Relaxed structures from a DFT study of these cases:
- the reaction YCl3* + PMe3(g) → YCl3(PMe3)* at a top Y atom (originally bonded to 5 O) on bare bixbyite Y2O3(111)
- the reaction YCl3(PMe3)* + 3 H* (on O) → Y vacancy holding 3 H + YCl3(PMe3)(g) at a top Y atom (originally bonded to 5 O) on bare bixbyite Y2O3(111)
- the reaction Y* + 3 HCl(g) + PMe3(g) → Y vacancy holding 3 H + YCl3(PMe3)(g) at a top Y atom (originally bonded to 5 O) on bare bixbyite Y2O3(111)
- the etch reaction 1/2 Y2O3(s) + 3 HCl(g) + PMe3(g) → YCl3(PMe3)(g) + 1.5 H2O(g) of bulk Y2O3 (Ia-3)
- a top Y atom (originally bonded to 5 O) carrying 3 Cl (the surface has 3 H on its O atoms) on bare bixbyite Y2O3(111)
- a top Y atom (originally bonded to 5 O) carrying 3 Cl and 1 PMe3 (the surface has 3 H on its O atoms) on bare bixbyite Y2O3(111)

They can include metastable forms and reference structures, such as a clean host or a free molecule. Learned potentials proposed many of the starting structures, and made any amorphous part.

A slab (C3Cl3H12O72PY48), relaxed in r2SCAN+rVV10 with the first 40 atoms held:
139
Lattice="14.9658 0 0 -7.4829 12.9608 0 0 0 27.5" pbc="T T F"
O -0.028 6.558 6
O -1.793 9.699 6
O 1.81 9.658 6
O 3.585 6.307 6.317
O -3.818 6.697 6.316
O 0.222 12.912 6.317
O 9.199 3.11 6.449
O 7.665 6.412 6.45
O 10.955 0.029 6.457
O 5.573 3.434 6.451
O 2.027 3.454 6.459
O 9.457 9.473 6.458
Y -0.003 8.639 6.75
Y 7.278 2.026 6.811
Y 9.565 5.29 6.811
Y 5.596 5.64 6.811
Y -1.866 5.791 6.893
Y 3.394 8.45 6.894
Y -1.538 11.675 6.894
Y 11.103 2.109 7.04
Y 3.754 2.286 7.041
Y 1.62 5.534 7.039
Y 7.582 8.562 7.041
Y -3.504 8.785 7.039
Y 1.873 11.597 7.039
Y 0.318 2.337 7.259
Y -5.621 11.512 7.259
Y 5.294 12.068 7.259
O 1.976 0.774 7.368
O 13.301 1.325 7.368
O 7.161 10.857 7.368
O 5.379 0.816 7.641
O 11.563 4.25 7.64
O 5.496 7.889 7.642
O -0.355 4.382 7.806
O 3.86 10.463 7.805
O -3.515 11.071 7.805
O -1.696 7.598 8.076
O 1.743 7.694 8.076
O -0.058 10.624 8.076
O 7.569 2.271 8.99
O 5.669 5.268 8.97
O 9.207 5.395 8.971
O 10.982 1.919 9.226
O 3.65 2.467 9.217
O 7.817 8.565 9.205
O -4.052 8.647 9.345
O 1.987 5.133 9.355
O -5.804 11.672 9.442
O 2.043 12.159 9.371
O 5.521 12.158 9.439
O 0.262 2.093 9.466
Y 5.632 1.299 9.841
Y 10.995 4.163 9.806
Y 5.818 7.444 9.822
Y 7.174 10.663 9.812
Y 2.139 0.909 9.867
Y 13.086 1.388 9.892
Y -0.015 4.338 10
Y 7.48 4.325 9.981
Y -3.754 10.784 9.989
Y 3.73 10.783 9.99
Y 3.921 4.483 10.176
Y 1.817 7.283 10.237
Y 9.381 7.303 10.205
Y -2.116 7.744 10.196
Y 0.299 10.933 10.205
Y 9.113 1.187 10.3
O -0.293 6.504 10.65
O 1.992 9.492 10.596
O -1.729 9.929 10.562
O 12.936 3.509 10.679
O 5.468 9.449 10.653
O -3.434 12.935 10.679
O 11.335 6.161 10.795
O 7.225 0.067 10.92
O 3.931 6.699 10.859
O 7.4 6.356 11.038
O 5.789 3.241 11.065
O 9.237 3.411 11.122
O 7.549 10.989 11.941
O 1.803 1.135 12.04
O 13.008 0.994 12.083
O 0.304 4.197 12.218
O -4.002 10.56 12.223
O 3.723 11.118 12.15
O 3.408 4.24 12.325
O 9.578 7.854 12.366
O 9.542 0.965 12.495
O 0.216 10.621 12.514
O 1.624 7.436 12.571
O -1.964 7.84 12.698
Y -1.889 10.061 12.745
Y -1.56 3.113 12.924
Y -0.263 6.288 12.877
Y 2.205 9.643 12.876
Y 5.628 9.941 12.949
Y -3.98 12.739 12.931
Y 11.23 6.387 12.954
Y 5.303 3.507 13.136
Y 3.663 6.521 13.09
Y 9.008 9.935 13.142
Y 7.678 6.642 13.184
Y 0.152 12.723 13.234
Y 1.766 2.973 13.293
Y 9.198 3.078 13.304
Y 7.443 12.952 13.275
Y 3.93 12.863 13.357
O -2.072 5.137 13.515
O 9.399 5.238 13.492
O 4.024 8.571 13.534
O -1.954 12.134 13.52
O 7.116 2.194 13.58
O 5.729 5.55 13.561
O 7.28 8.685 13.725
O -0.031 2.057 14.033
O 5.719 11.846 14.043
O -5.696 11.925 14.019
O 3.817 1.961 14.086
O 2.141 11.582 14.281
H 7.14 1.939 14.531
Cl 11.377 2.383 14.766
Cl 1.802 5.315 14.927
H 4.028 1.682 14.985
H 1.906 11.717 15.207
Cl 7.765 0.46 15.905
H 7.293 6.253 15.897
H 5.688 4.152 16.111
H 9.075 6.211 16.061
P 8.107 3.978 16.187
C 8.135 5.8 16.432
H 6.214 2.559 16.749
C 6.396 3.635 16.766
H 10.156 3.698 17.434
H 8.019 6.066 17.486
H 9.069 2.321 17.641
C 9.117 3.409 17.599
H 6.234 4.006 17.781
H 8.765 3.833 18.541

A slab (C3Cl3H12O72PY48), relaxed in r2SCAN+rVV10 with the first 40 atoms held:
139
Lattice="14.9658 0 0 -7.4829 12.9608 0 0 0 27.5" pbc="T T F"
O -0.028 6.558 6
O -1.793 9.699 6
O 1.81 9.658 6
O 3.585 6.307 6.317
O -3.818 6.697 6.316
O 0.222 12.912 6.317
O 9.199 3.11 6.449
O 7.665 6.412 6.45
O 10.955 0.029 6.457
O 5.573 3.434 6.451
O 2.027 3.454 6.459
O 9.457 9.473 6.458
Y -0.003 8.639 6.75
Y 7.278 2.026 6.811
Y 9.565 5.29 6.811
Y 5.596 5.64 6.811
Y -1.866 5.791 6.893
Y 3.394 8.45 6.894
Y -1.538 11.675 6.894
Y 11.103 2.109 7.04
Y 3.754 2.286 7.041
Y 1.62 5.534 7.039
Y 7.582 8.562 7.041
Y -3.504 8.785 7.039
Y 1.873 11.597 7.039
Y 0.318 2.337 7.259
Y -5.621 11.512 7.259
Y 5.294 12.068 7.259
O 1.976 0.774 7.368
O 13.301 1.325 7.368
O 7.161 10.857 7.368
O 5.379 0.816 7.641
O 11.563 4.25 7.64
O 5.496 7.889 7.642
O -0.355 4.382 7.806
O 3.86 10.463 7.805
O -3.515 11.071 7.805
O -1.696 7.598 8.076
O 1.743 7.694 8.076
O -0.058 10.624 8.076
O 5.639 5.285 8.943
O 7.614 2.299 9.012
O 9.221 5.342 9.004
O 3.63 2.456 9.207
O 7.812 8.556 9.215
O 10.941 1.991 9.262
O 2.005 5.105 9.326
O 0.259 2.069 9.434
O -4.05 8.635 9.362
O -5.812 11.674 9.441
O 2.03 12.138 9.373
O 5.509 12.15 9.446
Y 5.587 1.301 9.827
Y 11.152 4.276 9.754
Y 5.783 7.473 9.828
Y 2.124 0.889 9.884
Y 13.113 1.387 9.859
Y 7.345 4.38 9.897
Y 7.198 10.645 9.857
Y 0.034 4.282 10.018
Y -3.747 10.781 10.015
Y 3.731 10.785 10.025
Y 3.919 4.463 10.189
Y 1.832 7.23 10.211
Y 9.389 7.276 10.239
Y -2.058 7.741 10.217
Y 0.251 10.873 10.238
Y 9.104 1.088 10.259
O -0.246 6.42 10.608
O 1.977 9.46 10.579
O -1.734 9.931 10.63
O 4.029 0.002 10.709
O 12.946 3.49 10.681
O 5.443 9.465 10.683
O 7.159 0.021 10.845
O -3.578 6.218 10.852
O 3.934 6.683 10.856
O 5.786 3.224 11.006
O 7.314 6.346 11.024
Cl 9.307 3.822 11.73
O 13.208 0.939 11.998
O 1.649 1.1 12.04
O 7.599 10.871 11.99
O 0.264 4.059 12.218
O -4.052 10.526 12.165
O 3.636 11.096 12.234
O 3.411 4.248 12.268
O 9.504 0.83 12.39
O 9.466 7.616 12.399
O 1.637 7.384 12.517
O -1.757 7.783 12.564
O 0.233 10.631 12.638
Y 2.165 9.521 12.792
Y -1.755 3.103 12.942
Y -0.163 6.148 12.856
Y -2.013 9.992 12.889
Y 5.604 9.913 12.991
Y -4.003 12.827 13.009
Y 3.634 6.391 13.117
Y -3.554 6.687 13.116
Y -0.085 12.847 13.082
Y 5.407 3.286 13.178
Y 7.515 6.638 13.202
Y 7.518 12.804 13.155
Y 11.566 0.057 13.255
Y 1.927 3.003 13.277
Y 9.171 9.791 13.307
O -2.063 5.174 13.568
O 5.678 5.456 13.608
O 3.992 8.508 13.553
O -2.027 12.073 13.59
O 7.197 2.054 13.658
O 3.804 1.944 13.792
O 7.242 8.632 13.753
O 11.47 2.182 13.965
O 5.743 11.851 14.021
Y 9.337 2.401 14.053
O -5.691 11.866 14.054
O -0.057 2.032 14.26
O -3.739 8.773 14.34
O 1.817 5.206 14.362
Cl 9.413 5.255 14.739
H -0.283 1.955 15.192
Cl 1.899 12.618 15.16
H 1.736 5.313 15.314
H -3.643 8.806 15.296
H 6.065 1.342 16.061
H 6.546 4.32 16.34
P 8.081 2.484 16.774
H 7.173 0.249 16.892
C 6.741 1.25 16.913
C 7.193 4.034 17.173
H 7.912 4.84 17.317
H 6.183 1.384 17.843
H 6.587 3.919 18.076
H 9.534 1.22 18.227
C 9.03 2.184 18.308
H 9.79 2.957 18.428
H 8.382 2.179 19.187

A slab (C3Cl3H12O72PY48), relaxed in r2SCAN+rVV10 with the first 40 atoms held:
139
Lattice="14.9658 0 0 -7.4829 12.9608 0 0 0 27.5" pbc="T T F"
O -0.028 6.558 6
O -1.793 9.699 6
O 1.81 9.658 6
O 3.585 6.307 6.317
O -3.818 6.697 6.316
O 0.222 12.912 6.317
O 9.199 3.11 6.449
O 7.665 6.412 6.45
O 10.955 0.029 6.457
O 5.573 3.434 6.451
O 2.027 3.454 6.459
O 9.457 9.473 6.458
Y -0.003 8.639 6.75
Y 7.278 2.026 6.811
Y 9.565 5.29 6.811
Y 5.596 5.64 6.811
Y -1.866 5.791 6.893
Y 3.394 8.45 6.894
Y -1.538 11.675 6.894
Y 11.103 2.109 7.04
Y 3.754 2.286 7.041
Y 1.62 5.534 7.039
Y 7.582 8.562 7.041
Y -3.504 8.785 7.039
Y 1.873 11.597 7.039
Y 0.318 2.337 7.259
Y -5.621 11.512 7.259
Y 5.294 12.068 7.259
O 1.976 0.774 7.368
O 13.301 1.325 7.368
O 7.161 10.857 7.368
O 5.379 0.816 7.641
O 11.563 4.25 7.64
O 5.496 7.889 7.642
O -0.355 4.382 7.806
O 3.86 10.463 7.805
O -3.515 11.071 7.805
O -1.696 7.598 8.076
O 1.743 7.694 8.076
O -0.058 10.624 8.076
O 5.639 5.285 8.943
O 7.614 2.299 9.012
O 9.221 5.341 9.004
O 3.63 2.456 9.207
O 7.812 8.556 9.215
O 10.941 1.991 9.262
O 2.005 5.105 9.326
O 0.259 2.069 9.434
O -4.05 8.635 9.362
O -5.812 11.674 9.441
O 2.03 12.138 9.373
O 5.509 12.15 9.446
Y 5.587 1.301 9.827
Y 11.152 4.276 9.754
Y 5.783 7.473 9.828
Y 2.124 0.889 9.884
Y 13.113 1.387 9.859
Y 7.345 4.38 9.897
Y 7.198 10.645 9.857
Y 0.034 4.282 10.018
Y -3.747 10.781 10.015
Y 3.731 10.785 10.025
Y 3.919 4.463 10.189
Y 1.832 7.23 10.211
Y 9.389 7.276 10.239
Y -2.058 7.741 10.217
Y 0.251 10.873 10.238
Y 9.104 1.088 10.259
O -0.247 6.42 10.608
O 1.977 9.46 10.579
O -1.734 9.931 10.63
O 4.029 0.002 10.709
O 12.946 3.49 10.681
O 5.443 9.464 10.683
O 7.159 0.021 10.845
O -3.578 6.218 10.852
O 3.934 6.683 10.856
O 5.786 3.224 11.006
O 7.314 6.347 11.024
Cl 9.307 3.823 11.73
O 13.208 0.939 11.998
O 1.649 1.1 12.04
O 7.599 10.871 11.99
O 0.264 4.059 12.218
O -4.052 10.526 12.165
O 3.636 11.096 12.234
O 3.411 4.247 12.267
O 9.504 0.829 12.39
O 9.466 7.616 12.399
O 1.637 7.384 12.517
O -1.757 7.783 12.563
O 0.234 10.632 12.638
Y 2.165 9.521 12.792
Y -1.755 3.103 12.942
Y -0.163 6.148 12.856
Y -2.013 9.992 12.889
Y 5.604 9.913 12.991
Y -4.003 12.827 13.009
Y 3.634 6.391 13.117
Y -3.555 6.687 13.116
Y -0.086 12.847 13.082
Y 5.407 3.286 13.178
Y 7.515 6.638 13.202
Y 7.518 12.804 13.155
Y 11.566 0.058 13.255
Y 1.928 3.003 13.277
Y 9.171 9.792 13.307
O -2.063 5.174 13.568
O 5.678 5.456 13.606
O 3.992 8.508 13.553
O -2.027 12.073 13.59
O 7.197 2.054 13.656
O 3.805 1.944 13.792
O 7.242 8.632 13.753
O 11.47 2.182 13.964
O 5.743 11.851 14.021
Y 9.337 2.401 14.053
O -5.691 11.866 14.053
O -0.057 2.032 14.26
O -3.739 8.773 14.341
O 1.818 5.205 14.363
Cl 9.413 5.255 14.74
H -0.283 1.955 15.192
Cl 1.899 12.621 15.161
H 1.74 5.312 15.315
H -3.643 8.806 15.296
H 6.054 1.349 16.059
H 6.538 4.319 16.338
P 8.074 2.484 16.772
H 7.164 0.249 16.878
C 6.733 1.25 16.908
C 7.185 4.034 17.171
H 7.904 4.84 17.315
H 6.18 1.379 17.841
H 6.58 3.918 18.074
H 9.522 1.218 18.228
C 9.019 2.182 18.308
H 9.779 2.955 18.43
H 8.369 2.178 19.186

A molecule (C3Cl3H9PY), relaxed in r2SCAN+rVV10:
17
C3Cl3H9PY
Y -2.422 0.371 1.249
Cl -3.714 -0.374 -0.72
Cl -1.927 2.773 1.56
Cl -1.844 -1.237 3.033
P 0.066 -0.021 -0.044
C 1.492 0.408 1
C 0.396 -1.726 -0.581
C 0.29 0.979 -1.546
H 1.482 -0.212 1.896
H 1.412 1.452 1.304
H 2.431 0.257 0.463
H 1.377 -1.805 -1.055
H 0.357 -2.39 0.283
H -0.373 -2.037 -1.288
H -0.485 0.724 -2.269
H 1.272 0.804 -1.99
H 0.189 2.034 -1.293
